Relaxed surfaces of CdHgZn2S4 (I-42m)

Miller indices refer to the conventional cell with roughly a = 5.7 Å, c = 11.3 Å. A slab's termination, or an adsorbate's site, needn't be the most stable one. Unless it was free, the lattice is the bulk crystal's, which may come from another functional.

A (102) slab (6 Cd, 6 Hg, 24 S and 12 Zn atoms), relaxed in r2SCAN:
48
Lattice="5.5951 0 0 0 16.0206 0 0 0 24.629" pbc="T T F"
S 3.985 3.956 7.021
S 4.072 11.921 7.097
S 4.328 0.243 7.279
S 4.32 8.209 7.288
Cd 3.076 6.14 7.735
Hg 3.2 14.127 7.695
Zn 3.068 2.04 7.825
Zn 3.09 10.024 7.851
Hg 5.463 4.134 9.039
Cd 5.532 12.122 9.155
Zn 5.545 0.097 9.255
S 1.319 2.016 9.273
Zn 5.523 8.102 9.265
S 1.317 10.002 9.271
S 1.322 14.224 9.439
S 1.305 6.204 9.478
S 4.089 0.049 11.144
S 4.105 8.035 11.172
S 4.159 4.267 11.349
Zn 2.717 14.147 11.347
Cd 2.731 2.191 11.396
Zn 2.724 6.123 11.39
Hg 2.75 10.198 11.435
S 4.182 12.297 11.358
Hg 5.547 0.154 13.194
Zn 5.521 4.23 13.239
Cd 5.529 8.161 13.233
S 1.361 6.086 13.28
Zn 5.515 12.226 13.282
S 1.384 14.076 13.271
S 1.308 2.318 13.457
S 1.292 10.303 13.485
S 4.103 4.148 15.151
S 4.119 12.149 15.19
S 4.114 0.351 15.358
Zn 2.726 2.25 15.364
S 4.116 8.336 15.356
Zn 2.748 10.255 15.374
Cd 2.735 14.251 15.474
Hg 2.666 6.218 15.59
Zn 0.292 0.328 16.778
Zn 0.271 8.312 16.804
Cd 0.279 4.212 16.894
Hg 0.402 12.246 16.934
S 1.522 2.143 17.341
S 1.53 10.11 17.35
S 1.274 14.452 17.532
S 1.187 6.397 17.608

A (110) slab (3 Cd, 3 Hg, 12 S and 6 Zn atoms), relaxed in r2SCAN with the first 8 atoms held:
24
Lattice="6.9651 0 0 -2.4704 6.5122 0 0 0 24.2857" pbc="T T F"
Hg 0 0 11.146
S 2.444 0.735 11.146
Cd 2.247 3.256 11.146
S 4.674 3.967 11.146
Zn 3.483 0 13.125
S 5.654 0.905 13.139
Zn -1.235 3.256 13.125
S 0.936 4.161 13.11
S 2.508 0.662 7.102
S 4.766 3.932 7.102
Cd -2.191 6.319 7.633
Hg 2.536 3.057 7.662
Zn 3.452 0.02 9.109
S 5.638 0.916 9.147
Zn 5.701 3.277 9.109
S 0.92 4.172 9.18
S 2.376 0.762 15.05
S 4.625 4.021 15.05
Cd 6.912 0.037 15.213
Hg 2.155 3.32 15.277
Zn -0.982 3.067 16.623
Zn 1.279 6.342 16.623
S 5.667 0.896 17.241
S 0.906 4.182 17.289

A (103) slab (8 Cd, 8 Hg, 32 S and 16 Zn atoms), relaxed in r2SCAN with the first 24 atoms held:
64
Lattice="10.5415 0 0 2.9697 10.789 0 0 0 27.0028" pbc="T T F"
S 6.217 2.63 11.388
S 7.701 8.025 11.388
Zn 8.388 3.494 11.656
Zn 9.873 8.889 11.656
S 9.833 1.657 11.912
S 11.318 7.051 11.912
Cd 1.632 2.452 12.445
Cd 3.117 7.847 12.445
S 3.236 0.571 12.977
S 4.721 5.965 12.977
Zn 5.418 1.41 13.234
Zn 6.903 6.805 13.234
S 8.326 4.951 13.501
S 9.811 10.346 13.501
Hg 9.204 0.368 14.022
Hg 10.689 5.763 14.022
S 1.762 3.857 14.544
S 3.247 9.251 14.544
Zn 3.933 4.721 14.811
Zn 5.418 10.115 14.811
S 5.379 2.883 15.068
S 6.864 8.277 15.068
Cd 7.719 3.678 15.6
Cd 9.204 9.073 15.6
S 6.704 2.995 7.061
Hg 8.829 2.311 7.604
S 10.745 1.018 8.092
S 12.215 6.513 8.106
S 3.732 0.465 8.616
S 5.239 5.846 8.625
Hg 11.173 8.509 8.645
Cd 5.868 1.71 8.963
Zn 2.073 1.947 8.969
Zn 3.639 7.331 9.046
Cd 7.427 6.227 9.637
S 9.212 4.565 9.741
S 10.494 10.37 9.865
Zn 9.858 0.208 10.09
Zn 11.279 5.485 10.084
S 2.283 3.732 10.36
S 3.752 9.152 10.392
Hg 6.312 10.084 10.743
Hg 4.725 4.598 10.776
S 9.312 1.773 16.135
S 10.79 7.176 16.158
Zn 0.935 2.613 16.428
Zn 2.416 8.118 16.449
S 3.884 6.242 16.624
S 2.425 0.774 16.675
Hg 6.245 7.008 17.235
Hg 4.716 1.831 17.313
Zn 10.13 5.464 17.525
S 9.407 10.626 17.581
S 7.87 5.109 17.735
Zn 8.806 0.621 18.217
S 11.425 3.877 18.384
Cd 3.224 4.599 18.37
S 12.759 9.313 18.396
Cd 4.545 9.951 18.393
Zn 7.941 9.571 18.717
Zn 7.18 3.327 19.162
S 4.909 3.147 19.42
S 6.272 8.459 19.439
S 8.598 1.915 19.987
